Relaxed structures from a DFT study of Mo at the Σ5 (310)[001] symmetric tilt grain boundary in fcc Cu

They can include metastable forms and reference structures, such as a clean host or a free molecule. Learned potentials proposed many of the starting structures, and made any amorphous part.

A periodic cell (Cu160Mo), relaxed in r2SCAN with the first 24 atoms held:
161
Lattice="7.1513 5.6536 0 -7.1513 5.6536 0 0 0 23.2678" pbc="T T T"
Cu 0.894 0.896 0
Cu -4.469 4.713 0
Cu -0.894 4.713 0
Cu 2.682 4.714 0
Cu -2.682 6.549 0
Cu 0.894 6.549 0
Cu 4.47 6.549 0
Cu -0.894 10.367 0
Cu -2.681 3.13 1.147
Cu 0.894 3.131 1.147
Cu -2.682 8.784 1.147
Cu 0.894 8.784 1.147
Cu -0.894 1.404 1.563
Cu -4.469 7.059 1.563
Cu -0.894 7.058 1.563
Cu 2.682 7.058 1.563
Cu -0.894 1.404 21.704
Cu -4.469 7.059 21.704
Cu -0.894 7.058 21.704
Cu 2.682 7.058 21.704
Cu -2.681 3.13 22.12
Cu 0.894 3.131 22.12
Cu -2.682 8.784 22.12
Cu 0.894 8.784 22.12
Cu -6.257 5.36 2.086
Cu -2.683 5.359 2.085
Cu 0.894 5.361 2.087
Cu 4.469 5.359 2.093
Cu -4.47 3.705 2.682
Cu -0.893 3.707 2.682
Cu 2.682 3.702 2.696
Cu -0.894 9.356 2.695
Cu 0.9 1.962 3.28
Cu -2.682 7.612 3.279
Cu 0.888 7.616 3.28
Cu 4.469 7.617 3.263
Cu -4.465 5.941 3.814
Cu -0.898 5.941 3.813
Cu 2.675 5.94 3.809
Cu 6.268 5.94 3.808
Cu -2.682 4.249 4.363
Cu 4.471 4.246 4.372
Cu 0.887 4.255 4.364
Cu 0.903 9.908 4.363
Cu -0.895 2.557 4.932
Cu 2.686 8.21 4.933
Cu 2.69 2.553 4.957
Cu -0.899 8.207 4.956
Cu 0.908 0.857 5.518
Cu -2.682 6.509 5.526
Cu 0.881 6.51 5.517
Cu 4.471 6.509 5.471
Cu -4.443 4.822 6.07
Cu -0.918 4.822 6.07
Cu 2.674 4.818 6.053
Cu -0.881 10.472 6.052
Cu -2.68 3.113 6.628
Cu 0.884 3.133 6.601
Cu 0.906 8.787 6.6
Cu -2.68 8.785 6.652
Cu -0.913 1.424 7.173
Cu -4.434 7.088 7.233
Cu -0.926 7.089 7.231
Cu 2.706 7.076 7.172
Cu -6.215 5.382 7.739
Cu 0.855 5.38 7.738
Cu 4.473 5.416 7.69
Cu -2.68 5.401 7.819
Cu -4.421 3.698 8.316
Cu -0.937 3.697 8.317
Cu 2.668 3.727 8.313
Cu -0.875 9.38 8.314
Cu 0.863 1.976 8.769
Cu 0.93 7.628 8.764
Cu 4.471 7.577 8.956
Cu -2.678 7.709 8.981
Cu -0.94 5.969 9.548
Cu 2.596 5.983 9.458
Cu 6.346 5.983 9.457
Cu -4.415 5.97 9.552
Cu 4.471 4.543 9.893
Cu 0.836 4.319 9.971
Cu 0.959 9.973 9.968
Cu -2.679 4.189 10.11
Cu -0.808 2.497 10.473
Cu 2.36 2.508 10.463
Cu 2.598 8.149 10.472
Cu -0.56 8.157 10.462
Cu -2.675 8.45 11.379
Cu -4.519 4.654 11.647
Cu -0.838 4.659 11.646
Cu 2.668 4.723 11.571
Cu -0.87 10.374 11.565
Cu 0.878 0.841 11.713
Cu 0.92 6.491 11.709
Cu 4.476 6.604 11.654
Cu -2.682 6.213 11.886
Cu 2.6 2.44 12.816
Cu -0.845 2.458 12.791
Cu -0.803 8.088 12.815
Cu 2.642 8.107 12.791
Cu -2.679 4.111 13.219
Cu 0.91 4.189 13.24
Cu 0.884 9.839 13.238
Mo 4.472 4.311 13.298
Cu -4.484 5.861 13.772
Cu -0.879 5.859 13.775
Cu 2.582 5.92 13.772
Cu 6.363 5.92 13.764
Cu 4.474 7.493 14.32
Cu -2.679 7.551 14.338
Cu 0.912 1.923 14.424
Cu 0.883 7.578 14.428
Cu -4.458 3.62 14.953
Cu -0.899 3.621 14.954
Cu 2.659 3.653 15.008
Cu -0.871 9.308 15.003
Cu -6.234 5.317 15.517
Cu -2.68 5.303 15.476
Cu 0.87 5.32 15.521
Cu 4.469 5.367 15.586
Cu -0.888 1.363 16.071
Cu -4.453 7.012 16.055
Cu -0.908 7.014 16.058
Cu 2.679 7.019 16.074
Cu -2.68 3.047 16.623
Cu -2.68 8.727 16.63
Cu 0.877 3.064 16.666
Cu 0.911 8.719 16.666
Cu -4.456 4.766 17.199
Cu -0.908 4.766 17.201
Cu 2.669 4.775 17.229
Cu -0.882 10.429 17.228
Cu -2.682 6.461 17.746
Cu 0.907 0.809 17.757
Cu 0.883 6.465 17.76
Cu 4.471 6.473 17.796
Cu -0.903 2.51 18.329
Cu 2.688 2.513 18.316
Cu -0.899 8.168 18.317
Cu 2.692 8.165 18.328
Cu -2.682 4.215 18.895
Cu 0.886 4.218 18.902
Cu 4.47 4.217 18.901
Cu 0.902 9.871 18.905
Cu -4.465 5.912 19.457
Cu -0.899 5.913 19.457
Cu 2.674 5.914 19.461
Cu 6.265 5.914 19.462
Cu 0.899 1.941 19.99
Cu -2.682 7.592 19.988
Cu 0.892 7.595 19.991
Cu 4.468 7.595 20.011
Cu -4.469 3.687 20.575
Cu -0.896 3.685 20.573
Cu 2.681 3.686 20.573
Cu -0.894 9.34 20.574
Cu -6.254 5.351 21.18
Cu -2.68 5.351 21.18
Cu 0.892 5.351 21.179
Cu 4.47 5.352 21.176

A periodic cell (Cu159Mo), relaxed in r2SCAN with the first 24 atoms held:
160
Lattice="7.1513 5.6536 0 -7.1513 5.6536 0 0 0 23.2678" pbc="T T T"
Cu 0.894 0.896 0
Cu -4.469 4.713 0
Cu -0.894 4.713 0
Cu 2.682 4.714 0
Cu -2.682 6.549 0
Cu 0.894 6.549 0
Cu 4.47 6.549 0
Cu -0.894 10.367 0
Cu -2.681 3.13 1.147
Cu 0.894 3.131 1.147
Cu -2.682 8.784 1.147
Cu 0.894 8.784 1.147
Cu -0.894 1.404 1.563
Cu -4.469 7.059 1.563
Cu -0.894 7.058 1.563
Cu 2.682 7.058 1.563
Cu -0.894 1.404 21.704
Cu -4.469 7.059 21.704
Cu -0.894 7.058 21.704
Cu 2.682 7.058 21.704
Cu -2.681 3.13 22.12
Cu 0.894 3.131 22.12
Cu -2.682 8.784 22.12
Cu 0.894 8.784 22.12
Cu -6.256 5.355 2.093
Cu -2.682 5.358 2.097
Cu 0.895 5.358 2.097
Cu 4.47 5.355 2.094
Cu -4.468 3.698 2.699
Cu -0.893 3.701 2.693
Cu 2.682 3.697 2.7
Cu -0.893 9.349 2.702
Cu 0.899 1.954 3.279
Cu -2.679 7.611 3.287
Cu 0.893 7.611 3.286
Cu 4.468 7.607 3.279
Cu -4.465 5.933 3.821
Cu -0.893 5.933 3.823
Cu 2.681 5.933 3.821
Cu 6.26 5.932 3.819
Cu -2.679 4.24 4.381
Cu 0.894 4.24 4.381
Cu 4.472 4.243 4.382
Cu 0.896 9.896 4.38
Cu -0.891 2.545 4.941
Cu 2.687 2.544 4.961
Cu -0.891 8.196 4.966
Cu 2.682 8.198 4.959
Cu 0.9 0.847 5.518
Cu -2.676 6.497 5.529
Cu 0.892 6.497 5.529
Cu 4.468 6.5 5.518
Cu -4.461 4.809 6.077
Cu -0.889 4.806 6.085
Cu 2.679 4.808 6.076
Cu -0.889 10.463 6.077
Cu -2.671 3.107 6.638
Cu 0.889 3.107 6.639
Cu -2.678 8.766 6.648
Cu 0.895 8.767 6.647
Cu -0.89 1.421 7.197
Cu -4.461 7.066 7.224
Cu -0.889 7.063 7.233
Cu 2.678 7.067 7.222
Cu -6.241 5.386 7.763
Cu -2.673 5.368 7.792
Cu 0.895 5.367 7.793
Cu 4.46 5.387 7.761
Cu -4.444 3.693 8.313
Cu -0.889 3.675 8.335
Cu 2.665 3.691 8.313
Cu -0.889 9.354 8.334
Cu 0.911 1.966 8.914
Cu -2.675 7.603 8.904
Cu 0.898 7.603 8.906
Cu 4.46 7.62 8.908
Cu -0.887 5.911 9.508
Cu -4.443 5.955 9.521
Cu 2.666 5.954 9.521
Cu 6.261 5.979 9.452
Cu 4.443 4.257 9.977
Cu 0.929 9.912 9.984
Cu -2.683 4.246 10.079
Cu 0.905 4.241 10.082
Cu -0.895 2.499 10.487
Cu 2.713 2.531 10.48
Cu -0.888 8.126 10.471
Cu 2.666 8.185 10.48
Cu 0.951 0.97 11.617
Cu -4.503 4.757 11.632
Cu -0.891 4.751 11.632
Cu 2.731 4.755 11.633
Cu -2.688 6.571 11.636
Cu 0.91 6.566 11.636
Mo -0.9 10.4 11.634
Cu 4.417 6.634 11.651
Cu -0.886 2.501 12.783
Cu 2.701 2.531 12.787
Cu -0.893 8.131 12.796
Cu 2.66 8.191 12.789
Cu -2.683 4.245 13.188
Cu 0.905 4.245 13.184
Cu 4.437 4.255 13.291
Cu 0.924 9.918 13.278
Cu -4.451 5.955 13.745
Cu 2.661 5.957 13.744
Cu -0.889 5.913 13.756
Cu 6.253 5.982 13.821
Cu 0.909 1.967 14.36
Cu -2.679 7.6 14.358
Cu 0.895 7.608 14.361
Cu 4.459 7.625 14.358
Cu -0.89 3.679 14.933
Cu -0.892 9.355 14.933
Cu -4.449 3.695 14.954
Cu 2.66 3.692 14.956
Cu -6.244 5.386 15.504
Cu -2.676 5.368 15.473
Cu 0.893 5.37 15.473
Cu 4.455 5.387 15.506
Cu -4.461 7.066 16.044
Cu -0.893 7.064 16.033
Cu 2.677 7.069 16.045
Cu -0.893 1.423 16.072
Cu -2.673 3.11 16.629
Cu 0.887 3.11 16.631
Cu -2.679 8.767 16.618
Cu 0.893 8.769 16.619
Cu -4.462 4.81 17.192
Cu -0.893 4.809 17.183
Cu 2.677 4.81 17.191
Cu -0.894 10.464 17.19
Cu 0.898 0.847 17.747
Cu -2.676 6.498 17.738
Cu 0.892 6.499 17.738
Cu 4.467 6.501 17.748
Cu -0.894 2.547 18.329
Cu 2.685 2.545 18.308
Cu -0.893 8.196 18.3
Cu 2.681 8.199 18.308
Cu -2.68 4.243 18.887
Cu 0.893 4.242 18.887
Cu 4.47 4.242 18.886
Cu 0.894 9.897 18.885
Cu -4.467 5.933 19.446
Cu -0.893 5.935 19.445
Cu 2.68 5.933 19.446
Cu 6.258 5.933 19.448
Cu 0.897 1.955 19.987
Cu -2.679 7.611 19.981
Cu 0.893 7.611 19.981
Cu 4.468 7.609 19.987
Cu -4.47 3.697 20.568
Cu -0.894 3.704 20.576
Cu 2.681 3.698 20.569
Cu -0.894 9.349 20.565
Cu -6.257 5.357 21.172
Cu -2.682 5.36 21.171
Cu 0.896 5.359 21.171
Cu 4.471 5.357 21.173

A slab (Cu159Mo), relaxed in r2SCAN with the first 24 atoms held:
160
Lattice="7.1513 5.6536 0 -7.1513 5.6536 0 0 0 35.08" pbc="T T F"
Cu -0.896 1.426 16.55
Cu -4.472 7.081 16.55
Cu -0.896 7.08 16.55
Cu 2.679 7.08 16.55
Cu -2.684 3.153 16.962
Cu 0.891 3.153 16.962
Cu -2.684 8.807 16.962
Cu 0.891 8.807 16.962
Cu 0.891 0.918 18.105
Cu -4.472 4.739 18.09
Cu -0.896 4.739 18.09
Cu 2.679 4.74 18.09
Cu -2.684 6.572 18.105
Cu 0.891 6.572 18.105
Cu 4.467 6.572 18.105
Cu -0.896 10.393 18.09
Cu -2.684 3.146 19.253
Cu 0.891 3.147 19.253
Cu -2.684 8.8 19.253
Cu 0.891 8.8 19.253
Cu -0.896 1.416 19.671
Cu -4.472 7.071 19.671
Cu -0.896 7.07 19.671
Cu 2.679 7.07 19.671
Cu -4.465 4.874 6.494
Cu -0.89 4.873 6.495
Cu 2.686 4.874 6.494
Cu -0.889 10.529 6.496
Cu 0.899 0.874 7
Cu -2.677 6.527 6.999
Cu 0.899 6.527 6.999
Cu 4.474 6.528 7
Cu -0.889 2.56 7.476
Cu 2.686 2.561 7.475
Cu -0.889 8.214 7.475
Cu 2.686 8.214 7.475
Cu -2.678 4.227 8.011
Cu 0.898 4.227 8.01
Cu 4.474 4.227 8.011
Cu 0.899 9.881 8.011
Cu -4.466 5.981 8.634
Cu -0.89 5.982 8.634
Cu 2.685 5.981 8.634
Cu 6.261 5.982 8.635
Cu 0.898 2.028 9.193
Cu -2.678 7.682 9.191
Cu 0.897 7.682 9.191
Cu 4.472 7.682 9.193
Cu -4.467 3.71 9.749
Cu -0.891 3.71 9.749
Cu 2.684 3.71 9.749
Cu -0.891 9.363 9.748
Cu -6.255 5.393 10.311
Cu -2.679 5.393 10.311
Cu 0.896 5.393 10.311
Cu 4.472 5.393 10.311
Cu -0.891 1.437 10.882
Cu -4.466 7.091 10.883
Cu -0.891 7.089 10.883
Cu 2.683 7.09 10.883
Cu -2.68 3.134 11.454
Cu 0.896 3.134 11.454
Cu -2.68 8.786 11.452
Cu 0.896 8.786 11.452
Cu -4.468 4.827 12.017
Cu -0.892 4.827 12.018
Cu 2.684 4.827 12.017
Cu -0.892 10.482 12.015
Cu 0.896 0.864 12.576
Cu -2.681 6.516 12.577
Cu 0.896 6.516 12.577
Cu 4.471 6.517 12.576
Cu -0.893 2.562 13.143
Cu 2.683 2.563 13.144
Cu -0.893 8.217 13.143
Cu 2.682 8.217 13.144
Cu -2.683 4.262 13.719
Cu 0.895 4.262 13.719
Cu 4.47 4.262 13.718
Cu 0.893 9.916 13.717
Cu -4.472 5.955 14.284
Cu -0.895 5.955 14.283
Cu 2.682 5.955 14.284
Cu 6.256 5.955 14.282
Cu 0.893 1.978 14.823
Cu -2.684 7.631 14.823
Cu 0.893 7.631 14.823
Cu 4.468 7.631 14.823
Cu -4.473 3.717 15.403
Cu -0.896 3.717 15.401
Cu 2.681 3.718 15.404
Cu -0.896 9.371 15.404
Cu -6.26 5.38 16.004
Cu -2.683 5.379 16.005
Cu 0.892 5.38 16.005
Cu 4.469 5.379 16.005
Cu -6.258 5.373 20.202
Cu -2.684 5.374 20.2
Cu 0.891 5.374 20.2
Cu 4.464 5.373 20.202
Cu -4.471 3.712 20.801
Cu -0.896 3.714 20.806
Cu 2.679 3.711 20.803
Cu -0.896 9.364 20.806
Cu 0.886 1.969 21.392
Cu -2.681 7.624 21.397
Cu 0.89 7.626 21.398
Cu 4.473 7.624 21.392
Cu -4.469 5.947 21.932
Cu -0.894 5.944 21.94
Cu 2.679 5.946 21.932
Cu 6.255 5.947 21.922
Cu -2.684 4.257 22.491
Cu 0.895 4.255 22.49
Cu 4.464 4.258 22.487
Cu 0.897 9.913 22.487
Cu -0.896 2.552 23.072
Cu 2.673 2.558 23.061
Cu -0.895 8.216 23.08
Cu 2.69 8.213 23.059
Cu 0.9 0.868 23.643
Cu -2.687 6.51 23.641
Cu 0.897 6.51 23.641
Cu 4.462 6.521 23.643
Cu -4.47 4.824 24.202
Cu -0.894 4.807 24.198
Cu 2.678 4.825 24.2
Cu -0.895 10.498 24.177
Cu -2.685 3.132 24.773
Cu 0.895 3.13 24.773
Cu -2.697 8.784 24.757
Cu 0.907 8.782 24.757
Cu -4.465 7.112 25.344
Cu -0.893 7.064 25.335
Cu 2.677 7.112 25.343
Cu -0.895 1.441 25.356
Cu -6.241 5.434 25.909
Cu -2.696 5.413 25.901
Cu 0.906 5.413 25.901
Cu 4.452 5.433 25.91
Cu -4.483 3.717 26.467
Cu -0.893 3.731 26.455
Cu 2.696 3.715 26.468
Mo -0.893 9.361 26.534
Cu 0.88 1.982 27.081
Cu -2.705 7.594 27.123
Cu 0.922 7.594 27.123
Cu 4.483 7.637 27.08
Cu 2.706 5.949 27.624
Cu -4.492 5.951 27.622
Cu -0.892 5.959 27.616
Cu 6.254 5.991 27.684
Cu -2.693 4.287 28.093
Cu 0.908 4.285 28.093
Cu 4.44 4.269 28.192
Cu 0.924 9.927 28.192
Cu 2.639 2.6 28.612
Cu -0.895 2.679 28.617
Cu 2.726 8.257 28.612
Cu -0.892 8.248 28.715

A slab (Cu159Mo), relaxed in r2SCAN with the first 24 atoms held:
160
Lattice="7.1513 5.6536 0 -7.1513 5.6536 0 0 0 35.08" pbc="T T F"
Cu -0.896 1.426 16.55
Cu -4.472 7.081 16.55
Cu -0.896 7.08 16.55
Cu 2.679 7.08 16.55
Cu -2.684 3.153 16.962
Cu 0.891 3.153 16.962
Cu -2.684 8.807 16.962
Cu 0.891 8.807 16.962
Cu 0.891 0.918 18.105
Cu -4.472 4.739 18.09
Cu -0.896 4.739 18.09
Cu 2.679 4.74 18.09
Cu -2.684 6.572 18.105
Cu 0.891 6.572 18.105
Cu 4.467 6.572 18.105
Cu -0.896 10.393 18.09
Cu -2.684 3.146 19.253
Cu 0.891 3.147 19.253
Cu -2.684 8.8 19.253
Cu 0.891 8.8 19.253
Cu -0.896 1.416 19.671
Cu -4.472 7.071 19.671
Cu -0.896 7.07 19.671
Cu 2.679 7.07 19.671
Cu -4.466 4.874 6.496
Cu -0.891 4.875 6.496
Cu 2.685 4.874 6.497
Cu -0.89 10.527 6.497
Cu 0.897 0.874 7
Cu -2.679 6.527 7
Cu 0.897 6.527 7
Cu 4.473 6.527 7
Cu -0.891 2.561 7.476
Cu 2.685 2.561 7.477
Cu -0.891 8.214 7.477
Cu 2.685 8.214 7.476
Cu -2.679 4.227 8.011
Cu 0.897 4.227 8.012
Cu 4.473 4.226 8.012
Cu 0.897 9.881 8.012
Cu -4.467 5.982 8.635
Cu -0.891 5.982 8.635
Cu 2.684 5.982 8.636
Cu 6.26 5.982 8.635
Cu 0.896 2.028 9.192
Cu -2.68 7.681 9.193
Cu 0.896 7.682 9.193
Cu 4.472 7.682 9.192
Cu -4.468 3.71 9.749
Cu -0.893 3.71 9.749
Cu -0.893 9.364 9.75
Cu 2.683 3.71 9.75
Cu -6.256 5.393 10.312
Cu -2.681 5.393 10.311
Cu 0.895 5.393 10.312
Cu 4.471 5.393 10.312
Cu -0.893 1.437 10.884
Cu -4.469 7.09 10.884
Cu -0.893 7.09 10.883
Cu 2.683 7.09 10.884
Cu -2.681 3.132 11.453
Cu 0.894 3.132 11.454
Cu -2.681 8.787 11.453
Cu 0.895 8.786 11.453
Cu -4.469 4.827 12.016
Cu -0.893 4.827 12.016
Cu 2.682 4.827 12.018
Cu -0.893 10.481 12.017
Cu 0.894 0.862 12.578
Cu -2.682 6.516 12.577
Cu 0.894 6.516 12.578
Cu 4.47 6.516 12.579
Cu -0.894 2.562 13.145
Cu 2.682 2.562 13.145
Cu -0.894 8.216 13.144
Cu 2.682 8.216 13.145
Cu -2.683 4.262 13.718
Cu 0.892 4.261 13.718
Cu 4.468 4.261 13.719
Cu 0.893 9.915 13.718
Cu -4.471 5.954 14.284
Cu -0.896 5.954 14.284
Cu 2.679 5.955 14.285
Cu 6.255 5.954 14.285
Cu 0.892 1.977 14.824
Cu -2.684 7.63 14.825
Cu 0.891 7.631 14.823
Cu 4.467 7.631 14.825
Cu -4.472 3.718 15.404
Cu -0.897 3.718 15.405
Cu 2.678 3.718 15.403
Cu -0.896 9.371 15.403
Cu -6.26 5.379 16.005
Cu -2.684 5.379 16.006
Cu 0.892 5.379 16.006
Cu 4.467 5.379 16.005
Cu -6.262 5.372 20.202
Cu -2.684 5.376 20.206
Cu 0.893 5.371 20.203
Cu 4.468 5.371 20.203
Cu -4.467 3.714 20.8
Cu -0.901 3.713 20.8
Cu 2.682 3.711 20.809
Cu -0.898 9.363 20.811
Cu 0.894 1.97 21.392
Cu -2.682 7.621 21.399
Cu 0.89 7.623 21.392
Cu 4.468 7.628 21.383
Cu -4.471 5.945 21.938
Cu -0.892 5.942 21.937
Cu 2.68 5.948 21.928
Cu 6.258 5.948 21.928
Cu -2.683 4.25 22.497
Cu 0.889 4.251 22.484
Cu 4.469 4.252 22.503
Cu 0.9 9.905 22.483
Cu -0.888 2.569 23.067
Cu 2.682 2.553 23.074
Cu -0.893 8.206 23.075
Cu 2.675 8.223 23.065
Cu 0.894 0.86 23.64
Cu -2.68 6.498 23.642
Cu 0.893 6.512 23.64
Cu 4.468 6.535 23.618
Cu -4.476 4.822 24.21
Cu -0.886 4.821 24.21
Cu 2.674 4.826 24.189
Cu -0.887 10.479 24.187
Cu -2.681 3.127 24.781
Cu 0.909 3.138 24.769
Cu -2.682 8.745 24.784
Cu 0.881 8.791 24.769
Cu -0.87 1.476 25.341
Cu 2.659 7.129 25.342
Cu -4.481 7.083 25.352
Cu -0.88 7.082 25.352
Cu -6.282 5.409 25.915
Cu -2.681 5.415 25.902
Cu 0.919 5.409 25.915
Mo 4.472 5.428 25.963
Cu -4.473 3.731 26.461
Cu -0.887 3.729 26.462
Cu 2.666 3.678 26.485
Cu -0.874 9.33 26.485
Cu 0.869 1.953 27.088
Cu -2.679 7.583 27.114
Cu 0.923 7.605 27.088
Cu 4.471 7.674 27.141
Cu -4.499 5.938 27.628
Cu -0.862 5.937 27.629
Cu 2.68 5.961 27.705
Cu 6.262 5.964 27.705
Cu 0.91 4.248 28.113
Cu -2.681 4.322 28.116
Cu 0.881 9.902 28.112
Cu 4.471 4.193 28.184
Cu 2.654 2.543 28.62
Cu -0.88 2.662 28.625
Cu -0.861 8.196 28.621
Cu 2.672 8.315 28.624

A slab (Cu159Mo), relaxed in r2SCAN with the first 24 atoms held:
160
Lattice="7.1513 5.6536 0 -7.1513 5.6536 0 0 0 35.08" pbc="T T F"
Cu -0.896 1.426 16.55
Cu -4.472 7.081 16.55
Cu -0.896 7.08 16.55
Cu 2.679 7.08 16.55
Cu -2.684 3.153 16.962
Cu 0.891 3.153 16.962
Cu -2.684 8.807 16.962
Cu 0.891 8.807 16.962
Cu 0.891 0.918 18.105
Cu -4.472 4.739 18.09
Cu -0.896 4.739 18.09
Cu 2.679 4.74 18.09
Cu -2.684 6.572 18.105
Cu 0.891 6.572 18.105
Cu 4.467 6.572 18.105
Cu -0.896 10.393 18.09
Cu -2.684 3.146 19.253
Cu 0.891 3.147 19.253
Cu -2.684 8.8 19.253
Cu 0.891 8.8 19.253
Cu -0.896 1.416 19.671
Cu -4.472 7.071 19.671
Cu -0.896 7.07 19.671
Cu 2.679 7.07 19.671
Cu -4.466 4.874 6.497
Cu -0.889 4.873 6.496
Cu 2.685 4.873 6.496
Cu -0.889 10.527 6.496
Cu 0.898 0.873 7
Cu -2.677 6.527 7.002
Cu 0.898 6.527 7
Cu 4.474 6.527 6.999
Cu -0.889 2.56 7.476
Cu 2.686 2.56 7.477
Cu -0.89 8.214 7.477
Cu 2.686 8.214 7.477
Cu -2.677 4.226 8.012
Cu 0.898 4.227 8.011
Cu 4.473 4.227 8.012
Cu 0.898 9.88 8.011
Cu -4.466 5.981 8.636
Cu -0.89 5.981 8.636
Cu 2.685 5.981 8.635
Cu 6.261 5.981 8.635
Cu 0.897 2.027 9.193
Cu -2.679 7.682 9.194
Cu 0.897 7.681 9.193
Cu 4.473 7.681 9.191
Cu -4.468 3.709 9.75
Cu 2.684 3.71 9.749
Cu -0.892 9.364 9.749
Cu -0.891 3.709 9.75
Cu -6.256 5.392 10.311
Cu -2.68 5.392 10.312
Cu 0.896 5.392 10.311
Cu 4.472 5.393 10.312
Cu -0.892 1.435 10.883
Cu -4.468 7.09 10.884
Cu -0.892 7.09 10.884
Cu 2.684 7.089 10.883
Cu -2.68 3.132 11.452
Cu 0.896 3.132 11.454
Cu -2.68 8.787 11.454
Cu 0.895 8.786 11.453
Cu -4.468 4.827 12.017
Cu -0.892 4.827 12.017
Cu 2.683 4.826 12.018
Cu -0.893 10.48 12.018
Cu 0.895 0.862 12.578
Cu -2.681 6.516 12.578
Cu 0.895 6.515 12.578
Cu 4.471 6.516 12.579
Cu -0.894 2.562 13.143
Cu 2.682 2.561 13.145
Cu -0.893 8.215 13.145
Cu 2.682 8.215 13.143
Cu -2.683 4.261 13.718
Cu 0.893 4.261 13.718
Cu 4.469 4.261 13.721
Cu 0.893 9.914 13.718
Cu -4.471 5.954 14.286
Cu -0.896 5.954 14.285
Cu 2.68 5.954 14.286
Cu 6.256 5.954 14.285
Cu 0.891 1.977 14.824
Cu -2.683 7.631 14.825
Cu 0.892 7.63 14.824
Cu 4.468 7.631 14.825
Cu -4.472 3.716 15.403
Cu -0.896 3.716 15.403
Cu 2.679 3.718 15.404
Cu -0.895 9.371 15.404
Cu -6.258 5.379 16.005
Cu -2.684 5.379 16.006
Cu 0.891 5.378 16.005
Cu 4.468 5.378 16.008
Cu -6.26 5.372 20.2
Cu -2.685 5.371 20.202
Cu 0.892 5.373 20.2
Cu 4.467 5.371 20.19
Cu -4.472 3.713 20.804
Cu -0.897 3.713 20.803
Cu 2.679 3.711 20.805
Cu -0.895 9.363 20.806
Cu 0.892 1.967 21.392
Cu -2.683 7.62 21.392
Cu 0.894 7.622 21.392
Cu 4.468 7.625 21.396
Cu -4.469 5.945 21.935
Cu -0.894 5.946 21.935
Cu 2.689 5.943 21.926
Cu 6.248 5.943 21.927
Cu 4.469 4.249 22.484
Cu -2.681 4.255 22.495
Cu 0.894 4.256 22.487
Cu 0.892 9.91 22.489
Cu -0.893 2.559 23.068
Cu 2.678 2.561 23.066
Cu -0.892 8.214 23.067
Cu 2.682 8.213 23.069
Cu 0.882 0.856 23.627
Cu -2.682 6.514 23.642
Cu 0.906 6.509 23.627
Cu 4.469 6.502 23.639
Cu -4.476 4.815 24.196
Cu -0.888 4.817 24.196
Cu 2.682 4.825 24.196
Cu -0.894 10.479 24.196
Cu -2.681 3.107 24.763
Cu 0.892 3.129 24.767
Cu -2.682 8.791 24.769
Cu 0.895 8.78 24.769
Cu -0.894 1.441 25.338
Cu -4.487 7.09 25.321
Cu -0.876 7.088 25.322
Cu 2.683 7.095 25.338
Cu -6.258 5.419 25.892
Cu -2.681 5.371 25.879
Cu 0.897 5.42 25.893
Cu 4.47 5.412 25.921
Cu -4.478 3.712 26.453
Cu -0.884 3.712 26.453
Cu 2.671 3.728 26.466
Cu -0.879 9.383 26.466
Cu 0.9 1.966 27.091
Mo -2.678 7.605 27.13
Cu 0.891 7.62 27.091
Cu 4.471 7.635 27.078
Cu -4.523 5.928 27.648
Cu 2.684 5.968 27.615
Cu 6.257 5.968 27.613
Cu -0.835 5.925 27.654
Cu -2.681 4.322 28.1
Cu 0.922 4.254 28.095
Cu 0.871 9.91 28.094
Cu 4.471 4.282 28.166
Cu -0.903 2.633 28.597
Cu 2.693 8.286 28.597
Cu 2.658 2.58 28.701
Cu -0.864 8.232 28.703
